Relaxed point defects in CoTi4P6O24 (R-3)

Each is one defect in a periodic cell, named by the atoms that it adds and removes. Nearby atoms may have rearranged, and its site needn't be the most stable one. Unless it was free, the lattice is the bulk crystal's, which may come from another functional.

One O vacancy (Co4O95P24Ti16, net moment 12 μB), relaxed in r2SCAN+U:
139
Lattice="-8.5843 4.9533 -6.8812 0.0063 9.9134 6.8783 -4.3079 7.4265 -20.6264" pbc="T T T"
O -12.045 13.676 -23.466
O -10.191 10.083 -22.408
O -12.245 15.857 -22.378
P -11.595 14.487 -22.223
O -10.053 14.681 -22.23
Ti -8.607 9.905 -21.36
O -11.934 13.757 -20.953
Co -8.607 14.858 -20.633
O -7.02 9.822 -20.207
O -9.343 11.322 -20.223
O -11.28 17.264 -20.24
O -9.491 16.028 -19.066
O -5.22 8.6 -19.04
P -6.147 9.842 -18.976
P -9.795 12.064 -18.988
O -9.171 13.483 -19.047
P -10.403 17.284 -19.012
O -9.524 18.52 -18.892
O -5.282 11.09 -18.849
O -11.306 12.163 -18.841
O -9.511 8.567 -17.747
O -7.013 9.79 -17.7
O -9.303 11.329 -17.72
O -11.278 17.256 -17.739
Ti -4.311 7.432 -17.617
Ti -8.597 14.85 -17.619
Ti -8.63 9.884 -16.771
O -5.952 7.469 -16.693
O -7.883 13.418 -16.655
O -10.207 14.939 -16.691
O -7.743 16.196 -16.657
O -5.911 12.511 -15.506
O -7.947 18.359 -15.521
P -6.749 7.501 -15.375
O -7.772 8.666 -15.358
O -10.099 9.7 -15.372
P -7.42 12.67 -15.383
P -11.067 14.926 -15.408
P -7.314 16.979 -15.392
P -11.696 20.139 -15.422
O -8.059 11.252 -15.321
O -5.78 17.132 -15.326
Ti -4.315 12.368 -14.468
O -3.584 6.045 -14.211
O -5.828 7.708 -14.204
O -7.864 13.424 -14.154
O -10.181 14.919 -14.187
O -7.747 16.215 -14.161
Co -8.61 9.904 -13.756
Co -4.332 17.346 -13.755
O -9.475 18.465 -13.369
O -5.152 11.024 -13.316
O -5.05 13.798 -13.347
Ti -4.315 7.412 -13
Ti -8.599 14.867 -13.041
O -9.126 8.543 -12.164
O -9.494 11.078 -12.185
O -4.855 15.971 -12.188
O -5.344 6.104 -12.144
O -7.121 10.119 -12.141
P -5.575 10.26 -12.084
P -5.496 14.558 -12.121
P -9.912 17.706 -12.141
O -9.536 13.57 -11.994
O -7.007 14.714 -11.996
O -9.294 16.321 -12.008
O -4.951 8.879 -11.943
O -9.39 6.427 -10.773
O -5.167 11.042 -10.816
O -5.034 13.814 -10.849
Ti -8.58 9.939 -10.735
Ti -4.284 12.398 -9.894
O -7.876 8.523 -9.755
O -7.742 11.321 -9.78
O -3.569 15.898 -9.833
O -3.665 6.005 -8.659
P -3.058 4.614 -8.563
O -5.901 7.616 -8.634
O -3.387 8.754 -8.639
O -8.03 6.324 -8.467
P -7.41 7.744 -8.503
O -3.358 11.249 -8.46
P -7.281 12.019 -8.484
O -5.739 12.158 -8.455
O -7.858 13.433 -8.508
O -3.749 13.774 -8.48
O -7.497 16.087 -8.427
Ti -4.308 7.45 -7.598
Ti -8.655 14.87 -7.569
O -3.494 3.837 -7.344
O -7.87 8.458 -7.254
O -7.698 11.22 -7.277
Co -4.314 12.403 -6.893
O -5.17 6.1 -6.466
O -2.697 7.359 -6.479
O -5.04 8.861 -6.459
O -9.399 13.532 -6.406
O -9.256 16.254 -6.382
Ti -8.594 9.89 -6.139
P -6.298 14.792 -5.499
O -5.311 13.527 -5.401
O -7.137 5.19 -5.286
O -4.872 11.017 -5.286
O -2.872 12.617 -5.328
P -1.197 2.187 -5.192
P -5.594 5.331 -5.239
P -1.826 7.378 -5.246
P -5.495 9.604 -5.227
O -4.974 3.943 -5.137
O -7.007 9.726 -5.095
O -7.103 14.785 -4.104
O -5.175 6.091 -3.961
O -2.702 7.335 -3.976
O -5.018 8.865 -3.959
Ti -4.362 12.443 -3.925
Ti -4.297 7.439 -3.013
O -3.479 13.785 -2.97
Ti -8.567 14.872 -3.032
O -1.607 5.064 -2.913
O -3.556 11.011 -2.943
O -5.93 12.486 -2.937
O -3.349 3.784 -1.757
O -1.58 10.12 -1.763
O -7.675 11.208 -1.777
P -3.118 10.259 -1.68
P -6.795 12.442 -1.656
P -2.473 5.022 -1.635
O -3.383 6.279 -1.569
O -3.711 8.83 -1.615
O -7.683 13.71 -1.596
O -1.592 5.041 -0.41
O -3.551 10.987 -0.433
O -5.911 12.448 -0.432
Ti -4.31 12.408 0.689
O -2.82 7.624 1.575
P -1.284 7.785 1.685
O -2.699 12.266 1.707
O -0.643 6.411 1.779
O -0.92 8.547 2.965
